Relaxed structures: amorphous SiO2/HfO2 with an oxide layer of 75% B and 25% Na

Each slab has the added oxide between SiO2 below and HfO2 above. Learned potentials melted, quenched and relaxed it. DFT then relaxed only its middle, for up to 12 steps.

A slab (B6Hf24Na2O106Si24), relaxed in r2SCAN:
162
Lattice="10.5 0 0 0 10.5 0 0 0 29" pbc="T T F"
O 2.17 0.05 5.506
O 4.675 0.869 5.531
O 9.89 1.242 5.465
O 7.197 1.579 5.708
O 4.207 8.718 5.868
O 5.341 3.475 5.987
Si 3.661 10.243 6.136
Si 0.76 0.581 6.159
O 4.379 6.017 6.245
Si 5.706 1.906 6.251
O 2.787 3.875 6.348
Si 8.631 1.666 6.459
Si 4.265 4.461 6.7
Si 4.683 7.5 6.858
O 0.191 9.733 6.865
O 8.65 3.185 7.048
O 0.354 4.46 7.016
O 1.183 1.843 7.084
O 6.298 7.531 7.12
Si 1.56 3.396 7.295
O 8.454 5.859 7.423
O 8.646 0.603 7.701
Si 9.352 4.511 7.652
O 3.704 10.429 7.761
O 5.608 1.663 7.868
Si 7.62 7.162 8.007
O 8.622 8.437 8.004
Si 9.533 9.768 8.008
O 3.813 7.754 8.214
O 4.452 4.374 8.325
Si 4.726 0.668 8.791
O 2.054 3.38 8.841
O 9.582 4.357 9.248
O 2.464 5.825 9.185
Si 3.194 4.392 9.358
O 10.273 9.876 9.413
O 7.151 6.896 9.517
Si 3.281 7.145 9.605
O 5.63 10.074 9.596
O 3.83 1.431 9.911
O 4.6 6.67 10.392
Si 10.264 4.881 10.639
O 0.226 6.435 10.574
O 2.332 7.953 10.645
Si 6.14 6.855 10.769
O 3.509 4.158 10.919
Si 0.121 10.258 10.93
O 1.643 0.293 10.968
O 0.923 3.903 11.249
Si 5.716 9.857 11.221
Si 3.121 0.862 11.28
O 9.474 0.853 11.349
O 6.541 5.484 11.535
Si 1.004 7.503 11.523
O 6.171 8.312 11.539
O 6.88 0.331 11.768
O 7.56 2.869 11.792
O 9.12 4.917 11.761
O 0.12 8.851 11.769
O 4.234 10.268 11.807
Si 2.37 3.652 11.973
Si 8.095 1.333 12.079
Si 7.649 4.47 12.146
O 2.796 2.113 12.274
O 1.3 6.795 12.963
O 2.378 4.415 13.392
O 8.429 1.262 13.663
O 7.555 4.832 13.724
O 0.26 0.941 14.024
Si 2.107 5.886 14.078
B 9.588 1.574 14.331
O 3.551 6.588 14.266
O 2.404 0.025 14.488
O 5.25 0.818 14.488
O 5.727 3.187 14.524
B 1.378 0.88 14.836
B 5.955 1.876 14.895
Si 6.743 4.366 15.01
O 9.53 2.536 15.277
B 2.602 9.474 15.358
O 1.41 5.625 15.53
O 6.402 8.387 15.499
Hf 4.787 7.271 15.616
O 3.905 9.122 15.729
O 5.935 5.541 15.77
Na 3.614 2.534 15.86
O 1.54 8.813 15.858
O 1.52 1.609 15.971
O 6.782 1.624 15.967
Na 8.327 7.218 15.984
O 7.848 3.988 16.133
Hf 5.832 10.219 16.159
B 8.661 2.862 16.273
O 4.644 0.68 17.451
O 8.714 2.245 17.474
Hf 1.029 5.416 17.524
O 10.165 7.044 17.514
O 5.059 3.449 17.619
O 4.538 6.915 17.588
O 10.024 10.367 17.606
Hf 0.801 8.757 17.736
O 0.255 3.59 17.766
O 7.104 10.469 17.792
Hf 0.827 1.516 17.893
Hf 6.065 5.29 18.037
O 7.57 6.506 18.018
Hf 6.53 1.949 18.189
O 2.66 4.75 18.268
O 2.296 7.377 18.259
O 1.991 10.267 18.278
B 3.631 7.659 18.404
O 7.318 3.924 18.804
O 2.533 2.012 18.958
O 4.13 8.719 19.111
Hf 3.698 0.218 19.161
Hf 8.66 10.361 19.236
Hf 9.168 3.369 19.266
Hf 3.808 3.555 19.266
Hf 8.957 7.124 19.3
O 10.068 5.258 19.628
O 7.774 8.67 19.636
O 10.355 8.685 19.644
O 7.776 1.619 19.728
O 10.331 1.659 19.684
O 5.064 1.765 19.729
O 5.083 5.156 19.737
O 9.127 3.448 21.366
O 3.876 3.454 21.37
O 3.869 6.963 21.374
O 9.121 6.958 21.367
O 3.867 10.461 21.371
O 9.117 10.458 21.364
O 1.155 3.455 21.558
O 6.404 3.456 21.558
O 1.147 6.957 21.565
O 6.396 6.958 21.568
O 1.145 10.459 21.565
O 6.395 10.457 21.566
Hf 0.038 5.203 21.849
Hf 0.033 1.707 21.85
Hf 5.283 1.708 21.853
Hf 5.287 5.205 21.854
Hf 0.032 8.708 21.851
Hf 5.28 8.709 21.859
Hf 7.871 3.453 22.949
Hf 2.62 3.455 22.952
Hf 2.618 6.958 22.956
Hf 7.871 6.955 22.951
Hf 2.616 10.459 22.955
Hf 7.868 10.456 22.951
O 3.911 1.708 23.327
O 9.161 1.702 23.324
O 3.915 5.207 23.323
O 9.166 5.202 23.317
O 3.91 8.713 23.331
O 9.162 8.708 23.322
O 1.469 1.711 23.38
O 6.721 1.709 23.379
O 1.474 5.205 23.378
O 6.727 5.204 23.379
O 1.469 8.708 23.378
O 6.722 8.707 23.381

A slab (B6Hf24Na2O106Si24), relaxed in r2SCAN:
162
Lattice="10.5 0 0 0 10.5 0 0 0 29" pbc="T T F"
O 2.688 8.373 5.457
O 5.634 8.903 5.497
O 8.114 7.74 5.554
O 8.917 5.226 5.789
O 0.233 7.231 5.778
O 9.83 2.774 6.002
O 2.514 5.866 6.127
O 7.098 3.295 6.205
Si 9.237 6.753 6.217
Si 4.132 8.754 6.159
O 1.936 1.716 6.277
Si 1.753 7.309 6.304
Si 7.04 8.724 6.301
O 4.945 4.82 6.447
O 4.581 2.198 6.467
Si 8.638 3.799 6.502
O 7.721 10.191 6.52
Si 0.407 1.832 6.829
O 3.812 10.216 6.767
O 10.269 0.332 6.873
Si 5.612 3.394 6.871
Si 3.354 1.25 6.978
Si 3.883 5.871 7.022
O 4.424 7.41 7.047
Si 8.854 0.055 7.633
O 9.16 6.843 7.84
O 6.888 8.104 7.822
O 1.863 7.658 7.924
O 8.757 3.938 8.129
O 0.353 2.418 8.367
O 3.043 1.366 8.547
O 8.46 1.379 8.483
O 5.71 3.415 8.475
O 3.432 5.638 8.577
Si 8.254 7.881 8.694
O 9.001 9.326 8.677
Si 9.342 2.672 8.96
Si 2.546 6.866 9.202
Si 3.337 1.501 10.137
Si 5.675 3.512 10.073
O 1.45 6.088 10.145
O 7.871 7.584 10.199
O 3.331 7.869 10.182
O 4.197 0.194 10.503
O 9.433 2.752 10.535
O 4.22 2.866 10.514
O 5.946 5.024 10.619
O 6.865 2.715 10.821
O 2.051 1.532 11.149
O 6.38 9.601 11.251
Si 7.399 8.384 11.524
Si 8.255 3.005 11.62
Si 0.88 6.357 11.64
O 10.19 7.42 11.594
Si 3.467 7.581 11.784
O 0.596 9.875 11.815
Si 4.963 10.125 11.794
Si 5.829 5.832 12.019
O 4.244 6.2 11.996
O 8.546 4.518 12.133
O 6.647 7.176 12.271
Si 1.297 0.722 12.378
O 0.372 5.051 12.433
O 2.055 7.186 12.448
O 4.203 8.829 12.422
O 8.564 9.078 12.382
Si 10.157 8.747 12.527
Na 3.611 3.874 12.7
O 8.28 1.968 12.837
O 4.929 0.782 12.925
O 0.12 1.606 13.044
B 9.625 4.727 13.012
O 5.94 4.912 13.337
O 2.405 0.326 13.488
B 9.307 1.313 13.461
Si 3.811 0.885 14.141
O 0.029 8.56 14.071
O 9.469 4.579 14.316
O 9.001 0.423 14.407
O 3.506 2.451 14.471
B 5.474 5.495 14.549
O 4.264 5.107 14.982
O 6.167 6.515 15.121
O 6.881 8.798 15.109
B 7.191 7.428 15.202
O 8.508 7.162 15.404
O 4.311 10.467 15.353
Hf 9.177 9.301 15.488
Na 1.982 8.583 15.706
O 6.568 1.59 15.846
Hf 3.08 3.763 15.958
O 1.227 4.712 15.954
O 7.111 3.958 16.187
Hf 9.1 4.804 16.28
O 0.227 10.048 16.429
Hf 6.086 10.231 16.362
B 6.865 2.649 16.61
B 1.216 5.539 17.055
O 8.038 9.825 17.201
O 2.293 2.299 17.27
O 9.447 3.207 17.409
O 4.429 3.662 17.389
O 2.4 6.019 17.501
O 10.468 5.812 17.58
Hf 1.197 0.644 17.746
O 7.951 5.907 17.657
O 2.459 9.643 17.679
O 6.856 2.559 18.005
Hf 6.305 4.738 18.149
O 5.301 9.999 18.123
O 5.226 6.424 18.189
O 10.14 8.172 18.91
O 10.129 0.847 18.98
Hf 8.642 2.46 19.088
Hf 3.612 5.999 19.138
Hf 3.695 9.589 19.131
Hf 8.791 9.635 19.098
Hf 3.643 2.857 19.156
Hf 9.117 6.514 19.169
O 2.761 0.911 19.527
O 2.382 4.249 19.594
O 7.899 4.359 19.649
O 7.67 0.791 19.72
O 5.009 4.245 19.671
O 2.92 7.808 19.677
O 7.726 7.893 19.662
O 3.726 2.605 21.294
O 8.977 2.597 21.296
O 3.732 6.097 21.294
O 8.981 6.1 21.293
O 3.731 9.595 21.297
O 8.98 9.597 21.296
O 1.201 2.598 21.491
O 6.451 2.599 21.49
O 1.207 6.1 21.486
O 6.456 6.1 21.493
O 1.204 9.599 21.491
O 6.455 9.597 21.488
Hf 2.317 0.849 21.78
Hf 7.569 0.849 21.78
Hf 2.32 4.349 21.778
Hf 7.568 4.349 21.779
Hf 2.324 7.849 21.78
Hf 7.573 7.849 21.781
Hf 4.981 2.599 22.878
Hf 10.231 2.597 22.88
Hf 4.985 6.098 22.88
Hf 10.238 6.098 22.875
Hf 4.988 9.597 22.878
Hf 10.235 9.596 22.88
O 3.691 0.854 23.249
O 0.881 0.847 23.307
O 6.131 0.847 23.303
O 8.94 0.849 23.253
O 0.882 4.349 23.301
O 6.13 4.347 23.304
O 3.688 4.351 23.254
O 8.941 4.351 23.25
O 0.888 7.847 23.303
O 3.696 7.848 23.254
O 6.137 7.85 23.305
O 8.947 7.85 23.253

A slab (B6Hf24Na2O106Si24), relaxed in r2SCAN:
162
Lattice="10.5 0 0 0 10.5 0 0 0 29" pbc="T T F"
O 8.064 9.692 5.411
O 6.904 7.275 5.652
O 8.141 2.042 5.852
O 1.685 6.778 5.922
O 9.667 7.594 5.926
O 1.143 9.414 5.916
O 4.306 6.373 6.048
Si 8.178 8.204 6.116
O 1.596 1.596 6.23
O 2.412 4.269 6.29
Si 8.206 0.493 6.406
Si 0.683 7.931 6.45
O 10.346 3.455 6.605
Si 2.838 5.842 6.576
Si 5.647 7.048 6.704
Si 0.858 0.258 6.798
O 9.749 0.4 6.92
Si 1.409 3.101 6.863
Si 8.802 3.103 6.929
O 8.108 4.556 7.104
O 5.395 8.51 7.434
O 6.993 0.261 7.501
O 7.948 8.412 7.737
O 6.148 6.028 7.853
O 0.767 7.976 8.08
O 2.857 6.079 8.17
Si 6.639 9.309 8.169
O 8.52 2.298 8.325
O 1.36 10.481 8.321
O 1.627 2.932 8.45
Si 7.375 5.182 8.421
O 4.038 1.435 8.502
Si 3.127 2.455 9.179
Si 0.899 9.18 9.171
O 6.852 3.969 9.355
O 3.769 3.954 9.479
O 8.299 5.939 9.536
Si 3.408 5.501 9.579
Si 7.786 2.727 9.714
O 6.562 9.289 9.785
O 9.977 9.506 9.858
O 4.71 6.318 10.129
O 1.967 8.85 10.34
O 6.91 1.649 10.504
Na 0.578 3.41 10.526
O 2.553 2.038 10.732
O 8.77 3.594 10.754
O 2.26 5.684 10.768
Si 8.222 5.164 10.994
Si 6.767 9.087 11.374
Si 9.678 9.918 11.364
O 9.504 1.028 11.526
O 6.721 5.275 11.645
Si 5.439 6.275 11.58
O 8.358 9.098 11.82
O 9.339 5.842 11.922
O 6.039 7.75 11.892
Si 1.987 9.092 11.943
Si 6.352 1.419 12.02
Si 3.219 1.494 12.107
O 6.17 10.329 12.2
O 4.809 1.925 12.262
Si 2.589 6.039 12.333
O 0.445 9.55 12.349
O 2.955 10.368 12.298
O 4.206 5.848 12.592
O 2.319 7.641 12.624
Si 9.225 1.742 12.995
O 7.565 2.034 12.989
O 10.318 3.009 13.078
O 1.753 4.915 13.221
B 9.204 6.431 13.173
O 2.408 2.306 13.284
O 9.992 7.478 13.462
Si 1.293 3.404 13.714
O 8.28 5.955 14.033
O 9.555 0.715 14.168
Hf 9.666 9.073 14.557
O 5.812 5.153 14.762
O 7.728 9.614 14.997
O 1.156 3.342 15.335
B 4.681 4.992 15.271
O 0.945 9.533 15.429
Hf 7.428 6.019 15.77
Na 8.015 1.265 15.913
O 3.61 4.742 15.896
O 9.198 7.728 16.04
O 6.505 7.801 16.014
B 7.255 8.92 16.063
O 8.25 4.195 16.368
B 1.274 2.98 16.624
B 1.138 9.744 16.714
O 2.424 2.587 17.298
O 7.677 9.457 17.352
O 2.243 10.206 17.406
O 0.184 3.062 17.504
O 5.639 5.61 17.56
O 0.1 9.495 17.651
O 5.059 10.024 17.732
O 5.019 2.689 17.829
O 0.099 6.171 17.864
O 8.079 6.283 17.866
Hf 4.003 4.516 17.974
Hf 9.233 4.583 17.99
Hf 9.114 8.031 18.038
Hf 3.833 0.983 18.069
O 3.219 6.48 18.353
O 7.502 1.136 18.928
B 3.612 7.545 19.131
Hf 6.5 9.892 19.073
Hf 6.529 6.17 19.25
O 7.663 4.274 19.295
O 2.368 4.367 19.26
Hf 1.17 2.673 19.36
Hf 6.398 2.68 19.375
Hf 1.331 6.216 19.36
Hf 1.182 9.884 19.37
O 7.481 8.073 19.455
O 2.472 1.051 19.568
O 4.876 7.73 19.632
O 2.493 8.21 19.576
O 5.072 0.998 19.817
O 10.45 0.995 19.77
O 10.404 4.406 19.812
O 5.086 4.516 19.8
O 10.401 8.026 19.765
O 1.002 2.733 21.434
O 6.258 2.73 21.442
O 1.007 6.229 21.433
O 6.258 6.223 21.438
O 1.002 9.726 21.433
O 6.252 9.732 21.44
O 3.728 2.729 21.627
O 8.978 2.733 21.638
O 3.73 6.229 21.635
O 8.979 6.233 21.63
O 3.726 9.732 21.636
O 8.972 9.729 21.625
Hf 4.843 0.981 21.925
Hf 10.088 0.979 21.914
Hf 4.845 4.478 21.922
Hf 10.093 4.483 21.919
Hf 4.841 7.98 21.922
Hf 10.092 7.983 21.915
Hf 2.255 2.729 23.018
Hf 7.506 2.73 23.028
Hf 2.255 6.228 23.021
Hf 7.508 6.229 23.023
Hf 2.252 9.729 23.02
Hf 7.506 9.729 23.022
O 0.956 0.979 23.386
O 3.397 0.984 23.446
O 6.209 0.983 23.401
O 8.65 0.975 23.442
O 0.957 4.484 23.396
O 3.399 4.475 23.441
O 6.209 4.479 23.4
O 8.652 4.484 23.447
O 0.959 7.981 23.39
O 3.4 7.979 23.446
O 6.211 7.979 23.392
O 8.653 7.982 23.443

A slab (B6Hf24Na2O106Si24), relaxed in r2SCAN:
162
Lattice="10.5 0 0 0 10.5 0 0 0 29" pbc="T T F"
O 3.106 8.949 5.396
O 0.48 10.253 5.425
O 5.95 8.423 5.547
O 4.925 0.256 5.876
O 8.492 9.428 5.983
O 8.967 1.576 6.125
Si 4.584 9.181 6.074
Si 1.683 9.349 6.119
O 7.892 6.78 6.222
Si 9.61 0.079 6.303
Si 7.364 8.308 6.391
O 0.907 7.991 6.512
O 6.48 2.259 6.639
O 8.209 4.13 6.815
O 10.202 5.732 6.934
Si 8.014 2.541 7.047
Si 5.309 1.259 7.08
Si 8.597 5.654 7.166
O 3.987 2.076 7.449
O 2.145 10.183 7.431
Si 0.682 6.831 7.59
O 4.511 8.769 7.668
O 10.131 0.107 7.861
O 2.105 6.207 7.962
O 7.072 8.589 7.974
O 5.833 0.377 8.343
Si 1.116 0.447 8.424
O 1.533 2.036 8.409
O 8.243 2.182 8.619
Si 3.064 2.583 8.647
Si 5.747 9.278 8.613
O 3.358 4.165 8.714
O 8.265 6.064 8.716
O 0.012 7.313 8.995
Si 2.675 5.5 9.282
Si 9.253 6.71 9.854
O 1.236 10.343 9.881
O 3.569 1.914 10.025
O 3.6 6.575 10.087
Si 7.962 2.06 10.201
O 5.738 9.008 10.166
O 1.662 5.028 10.461
O 6.485 1.62 10.698
O 8.069 3.599 10.719
O 9.543 5.465 10.832
O 8.979 1.018 10.937
B 9.298 4.132 10.867
O 8.83 7.852 10.913
O 10.37 3.289 11.019
O 1.853 8.234 11.298
Si 1.603 9.825 11.347
Si 3.146 7.271 11.494
Si 3.241 1.781 11.588
Si 1.145 4.07 11.659
Si 5.653 8.891 11.77
O 2.823 0.254 11.883
O 2.209 2.915 12.066
O 4.228 8.287 12.072
Si 6.009 1.401 12.228
Si 9.435 0.343 12.341
O 0.375 10.155 12.31
O 6.7 7.827 12.36
Si 8.287 8.09 12.441
O 4.57 2.123 12.453
O 5.792 10.331 12.478
O 2.984 6.154 12.651
O 8.415 9.673 12.73
O 0.641 4.734 13.031
O 6.973 2.128 13.286
O 9.462 1.373 13.594
O 8.97 3.907 13.566
O 8.954 7.266 13.641
B 10.293 4.141 13.957
Si 8.347 2.487 14.067
Si 3.367 6.456 14.219
Na 4.145 3.389 14.373
O 4.922 6.138 14.508
O 2.987 8.031 14.485
B 9.065 7.254 15.036
O 0.24 3.731 15.161
O 2.498 5.495 15.161
O 3.496 10.188 15.268
B 3.671 8.824 15.351
O 8.199 2.379 15.648
O 10.029 6.467 15.56
O 8.225 7.99 15.845
Na 10.35 1.371 15.957
O 5.617 3.956 16.092
O 3.496 1.905 16.174
B 3.486 0.572 16.329
Hf 0.922 5.318 16.347
O 4.51 8.244 16.28
Hf 5.607 6 16.405
Hf 7.32 3.242 17.279
O 7.363 5.305 17.305
O 2.051 3.832 17.542
O 5.851 1.764 17.58
Hf 4.255 3.27 17.597
O 4.099 5.443 17.576
O 9.633 10.18 17.636
O 3.373 10.469 17.596
Hf 8.272 8.748 17.713
O 10.26 4.125 17.928
O 1.133 6.44 18.026
O 6.573 9.823 18.02
B 0.91 3.326 18.119
O 6.066 7.274 18.186
Hf 4.734 8.863 18.221
O 0.865 2.053 18.637
O 8.247 2.017 18.75
O 6.03 3.757 18.811
O 8.984 7.417 18.911
O 3.372 7.883 19.18
Hf 9.839 0.727 19.334
Hf 6.553 0.923 19.298
O 3.628 2.487 19.285
Hf 10.005 5.78 19.34
Hf 2.869 6.021 19.296
Hf 6.469 5.613 19.375
Hf 2.801 0.789 19.46
O 4.67 10.321 19.829
O 8.266 4.902 19.948
O 8.165 10.199 19.932
O 1.086 10.293 19.921
O 1.238 4.966 20.028
O 4.59 5.269 20.046
O 2.909 0.922 21.564
O 6.41 0.922 21.568
O 9.91 0.923 21.567
O 2.911 6.174 21.573
O 6.41 6.17 21.57
O 9.913 6.174 21.57
O 2.913 3.646 21.763
O 6.412 3.643 21.764
O 9.913 3.646 21.767
O 2.913 8.895 21.766
O 6.413 8.893 21.762
O 9.911 8.895 21.764
Hf 1.161 10.009 22.049
Hf 4.664 10.007 22.048
Hf 1.163 4.761 22.055
Hf 4.663 4.76 22.053
Hf 8.163 4.758 22.052
Hf 8.164 10.009 22.051
Hf 2.912 2.171 23.15
Hf 6.412 2.171 23.154
Hf 9.912 2.171 23.153
Hf 2.911 7.424 23.158
Hf 6.412 7.422 23.154
Hf 9.911 7.423 23.155
O 1.162 0.876 23.52
O 4.662 0.876 23.518
O 8.163 0.875 23.525
O 1.161 6.128 23.529
O 4.664 6.126 23.526
O 8.162 6.127 23.524
O 1.165 3.317 23.577
O 4.662 3.317 23.578
O 8.161 3.317 23.579
O 1.161 8.57 23.577
O 4.663 8.568 23.578
O 8.16 8.568 23.578

A slab (B6Hf24Na2O106Si24), relaxed in r2SCAN:
162
Lattice="10.5 0 0 0 10.5 0 0 0 29" pbc="T T F"
O 5.563 3.87 5.487
O 8.309 4.967 5.501
O 2.836 3.386 5.721
O 0.028 6.51 5.761
O 0.514 9.245 5.876
O 0.252 3.848 5.984
O 1.137 1.319 6.179
Si 7.028 4.199 6.189
Si 9.777 5.136 6.223
O 6.629 0.207 6.381
O 9.182 0.542 6.4
O 7.637 2.713 6.397
Si 4.324 3.213 6.363
O 4.456 1.588 6.492
Si 1.472 2.885 6.457
O 4.326 9.26 6.54
Si 0.607 7.782 6.591
Si 0.201 0.11 6.712
Si 5.103 0.162 6.933
Si 7.81 1.194 6.897
O 2.194 7.564 6.909
O 6.644 5.121 7.484
Si 3.623 8.075 7.479
O 4.559 6.758 7.693
O 4.365 4.037 7.786
O 9.522 5.233 7.81
O 10.154 7.907 7.914
O 1.792 2.909 8.049
Si 5.218 5.362 8.252
O 0.399 10.289 8.333
O 5.194 0.178 8.541
O 7.838 1.337 8.499
O 3.38 8.829 8.905
Si 10.381 8.952 9.146
Si 9.597 4.876 9.379
Si 1.397 3.006 9.602
O 8.494 3.718 9.62
O 0.597 4.38 9.748
Si 4.357 9.869 9.662
Si 7.528 2.38 9.755
O 5.419 5.516 9.801
O 5.96 2.731 10.036
O 0.881 8.148 10.143
O 9.123 9.386 10.062
O 3.345 0.359 10.408
O 0.446 1.887 10.37
O 2.778 2.98 10.444
O 9.55 6.17 10.396
O 5.36 9.146 10.704
Si 0.174 7.091 11.175
Si 3.238 1.685 11.297
O 7.674 1.916 11.348
Si 5.515 5.596 11.389
O 6.418 6.912 11.707
Si 9.132 9.418 11.699
Si 6.142 2.617 11.812
O 3.984 5.782 11.897
O 1.344 6.273 11.905
Si 6.206 8.501 11.916
Si 0.422 1.516 11.962
O 4.602 1.94 12.083
O 6.203 4.299 12.051
O 9.987 0.217 12.22
O 9.873 8.053 12.221
O 7.59 9.32 12.156
O 2.019 1.302 12.37
Si 2.624 5.725 12.723
O 10.481 2.802 12.91
O 2.268 4.204 13.193
O 5.373 8.674 13.294
O 6.493 2.343 13.471
Na 8.314 3.744 13.694
Si 0.946 3.654 13.955
O 2.851 6.621 14.05
Na 3.681 0.855 14.2
O 0.051 4.98 14.397
B 5.905 8.67 14.554
B 6.193 2.332 14.793
O 6.713 7.757 15.109
O 1.285 2.76 15.22
B 0.146 6.118 15.177
O 5.482 9.843 15.232
O 4.935 2.401 15.375
B 2.67 6.619 15.392
O 9.623 6.922 15.448
O 7.355 2.269 15.568
O 1.346 6.47 15.87
O 0.752 9.369 16.048
O 7.872 4.841 16.307
O 3.672 6.794 16.266
Hf 7.854 6.73 16.489
B 5.801 10.079 16.522
B 10.234 10.11 16.493
O 10.039 0.963 16.553
O 5.822 0.782 17.125
O 2.707 1.017 17.128
Hf 1.028 2.285 17.155
Hf 7.911 2.988 17.264
Hf 4.33 2.327 17.378
O 6.022 9.063 17.427
O 9.389 9.354 17.379
O 2.683 3.62 17.488
O 9.904 3.579 17.57
Hf 0.56 7.943 17.61
O 5.993 3.507 17.719
O 2.617 8.682 17.833
O 6.295 6.535 17.87
Hf 4.449 7.703 17.882
O 9.251 6.745 18.067
O 1.144 6.201 18.604
O 7.909 1.317 18.706
O 0.828 1.064 18.913
Hf 2.601 10.405 18.92
Hf 9.833 5.054 19.007
Hf 9.473 0.041 19.072
O 4.342 1.095 19.095
Hf 2.591 4.883 19.078
Hf 5.941 4.989 19.076
O 4.142 6.237 19.139
Hf 6.167 10.455 19.072
O 7.908 4.262 19.371
O 0.643 9.043 19.407
O 4.5 9.084 19.512
O 4.327 3.779 19.574
O 0.906 3.854 19.623
O 7.832 9.334 19.594
O 2.606 5.066 21.179
O 6.105 5.065 21.179
O 9.608 5.07 21.185
O 2.597 10.315 21.166
O 6.102 10.313 21.165
O 9.601 10.317 21.166
O 2.601 2.539 21.37
O 6.104 2.538 21.367
O 9.604 2.542 21.374
O 2.606 7.786 21.362
O 6.104 7.784 21.363
O 9.605 7.788 21.371
Hf 0.856 8.904 21.647
Hf 4.355 8.902 21.645
Hf 7.853 8.901 21.649
Hf 0.854 3.656 21.666
Hf 4.354 3.654 21.659
Hf 7.853 3.656 21.664
Hf 2.6 1.064 22.753
Hf 6.102 1.064 22.752
Hf 9.601 1.064 22.755
Hf 2.607 6.319 22.761
Hf 6.105 6.317 22.762
Hf 9.607 6.321 22.767
O 0.862 5.023 23.142
O 4.357 5.022 23.134
O 7.855 5.022 23.139
O 0.849 10.269 23.122
O 4.352 10.271 23.117
O 7.851 10.269 23.122
O 0.852 2.21 23.188
O 4.352 2.212 23.183
O 7.851 2.211 23.186
O 0.859 7.467 23.181
O 4.355 7.467 23.181
O 7.853 7.465 23.183

A slab (B6Hf24Na2O106Si24), relaxed in r2SCAN:
162
Lattice="10.5 0 0 0 10.5 0 0 0 29" pbc="T T F"
O 8.124 0.929 5.468
O 7.974 6.078 5.612
O 0.269 1.223 5.74
O 9.106 3.44 5.668
O 7.489 8.835 5.685
O 5.513 0.102 5.781
Si 9.298 1.867 6.106
Si 7.098 10.354 6.129
O 2.879 0.58 6.28
O 4.642 2.486 6.372
Si 8.251 4.642 6.39
O 5.643 7.14 6.405
Si 7.268 7.373 6.365
O 1.047 9.253 6.544
O 6.774 4.021 6.59
O 4.247 4.987 6.627
Si 1.318 0.357 6.66
Si 4.408 0.924 6.664
O 2.831 7.26 6.724
Si 4.265 6.544 7.047
Si 5.257 3.793 7.059
Si 1.547 7.996 7.451
O 7.22 0.104 7.741
O 9.171 1.807 7.726
O 0.276 7.023 7.733
O 9.016 5.047 7.779
O 8.074 7.434 7.799
O 1.049 0.831 8.197
O 4.71 0.629 8.254
Si 9.333 6.546 8.353
O 5.75 8.758 8.558
O 5.366 3.629 8.672
O 4.401 6.579 8.669
Si 6.03 10.327 8.795
Si 10.263 1.562 8.878
O 2.059 8.61 8.858
O 2.837 3.448 9.231
O 0.189 3.053 9.286
Si 5.179 7.653 9.564
Si 4.33 3.568 9.938
O 9.441 6.589 9.964
O 9.793 0.648 10.139
Si 1.488 3.414 10.144
O 6.487 0.063 10.319
Si 2.613 8.803 10.329
O 6.356 7.012 10.434
O 4.173 8.462 10.538
O 4.554 2.186 10.795
O 2.349 10.293 10.827
O 1.093 4.757 10.95
O 4.38 4.747 11.058
O 1.825 7.714 11.168
O 1.657 2.276 11.25
O 9.792 8.77 11.399
Si 9.497 7.186 11.456
Si 9.712 10.387 11.568
Si 1.916 0.872 11.932
Si 6.732 10.331 11.915
Si 6.594 7.211 12.03
B 0.384 4.782 12.129
O 8.285 0.199 12.252
O 8.156 6.837 12.262
Si 4.575 1.87 12.382
O 0.185 6.37 12.368
O 6.427 8.802 12.366
O 0.47 0.35 12.54
Si 1.769 7.005 12.586
O 5.789 0.867 12.717
Si 4.374 5.115 12.743
O 2.898 5.891 12.74
O 5.593 6.23 12.807
O 3.187 1.155 12.909
O 10.479 4.007 13.039
O 4.795 3.364 13.071
O 1.659 8.179 13.693
B 5.136 3.624 14.624
O 4.324 4.911 14.567
O 6.493 3.855 14.769
B 1.712 7.713 15.025
O 1.689 6.352 15.13
Na 0.51 4.243 15.19
Na 0.247 10.043 15.194
O 8.285 6.501 15.3
O 4.65 2.522 15.375
B 7.961 7.747 15.807
Hf 7.804 4.698 15.911
O 2.497 3.375 16.002
O 1.808 8.605 16.003
O 8.994 8.665 15.994
B 3.569 2.484 16.177
Hf 3.131 5.479 16.238
O 6.679 8.037 16.214
O 9.32 3.509 16.564
O 3.442 1.751 17.331
O 3.644 7.042 17.319
O 1.342 5.133 17.535
O 7.033 5.12 17.549
B 9.535 2.826 17.732
O 0.562 10.203 17.686
O 3.959 4.508 17.837
O 7.469 10.218 17.82
O 4.124 9.629 17.901
Hf 2.268 8.584 18.037
Hf 6.005 8.74 17.976
Hf 9.289 9.063 17.965
O 0.348 2.517 18.133
Hf 2.274 3.355 18.216
O 0.27 7.698 18.343
O 8.576 2.328 18.543
O 7.991 7.737 18.671
O 5.639 1.939 19.128
Hf 4.101 0.743 19.228
O 5.635 7.214 19.2
Hf 4.101 5.938 19.303
Hf 7.391 5.91 19.328
Hf 0.684 5.995 19.281
Hf 0.676 0.786 19.361
Hf 7.324 0.998 19.359
O 2.428 7.193 19.523
O 2.394 1.925 19.633
O 9.325 5.156 19.685
O 2.209 9.926 19.718
O 5.817 9.973 19.818
O 9.349 10.251 19.759
O 2.266 4.644 19.852
O 5.761 4.806 19.915
O 0.54 0.69 21.459
O 4.04 0.697 21.456
O 7.54 0.697 21.458
O 0.544 5.94 21.463
O 4.041 5.949 21.46
O 7.54 5.95 21.463
O 0.541 8.664 21.644
O 0.543 3.414 21.653
O 4.042 3.422 21.656
O 7.544 3.423 21.651
O 4.042 8.671 21.658
O 7.54 8.671 21.656
Hf 2.291 4.536 21.946
Hf 5.793 4.54 21.941
Hf 9.295 4.538 21.945
Hf 2.29 9.784 21.937
Hf 5.791 9.788 21.943
Hf 9.292 9.787 21.939
Hf 0.541 1.947 23.044
Hf 4.04 1.949 23.042
Hf 7.542 1.953 23.04
Hf 0.541 7.201 23.042
Hf 4.04 7.199 23.047
Hf 7.541 7.203 23.047
O 2.29 0.654 23.409
O 5.788 0.659 23.413
O 9.29 0.657 23.411
O 2.294 5.907 23.417
O 5.789 5.909 23.415
O 9.291 5.909 23.416
O 2.289 3.096 23.474
O 5.794 3.1 23.466
O 9.291 3.099 23.471
O 2.286 8.349 23.468
O 5.792 8.351 23.475
O 9.295 8.351 23.467
